Relaxed structures from a DFT study of gaseous SiHBr3; name: tribromosilane

They can include metastable forms and fragments. An ion may have rearranged or come apart. Learned potentials proposed many of the starting structures.

The cation of SiHBr3 (3 Br, 1 H and 1 Si atoms, charge +1, doublet), relaxed in ωB97X-D3(BJ):
5
pbc="F F F"
Si 0.064 -0.321 -0.055
H -0.071 -1.246 -1.178
Br -1.753 0.978 0.169
Br 0.854 -1.066 1.769
Br 0.907 1.654 -0.706

The anion of SiHBr3 (3 Br, 1 H and 1 Si atoms, charge -1, doublet), relaxed in ωB97X-D3(BJ):
5
pbc="F F F"
Si 0.239 0.139 0.026
H 0.263 -1.059 -0.851
Br -1.935 0.173 0.732
Br 1.302 -0.983 1.916
Br 0.132 1.729 -1.823
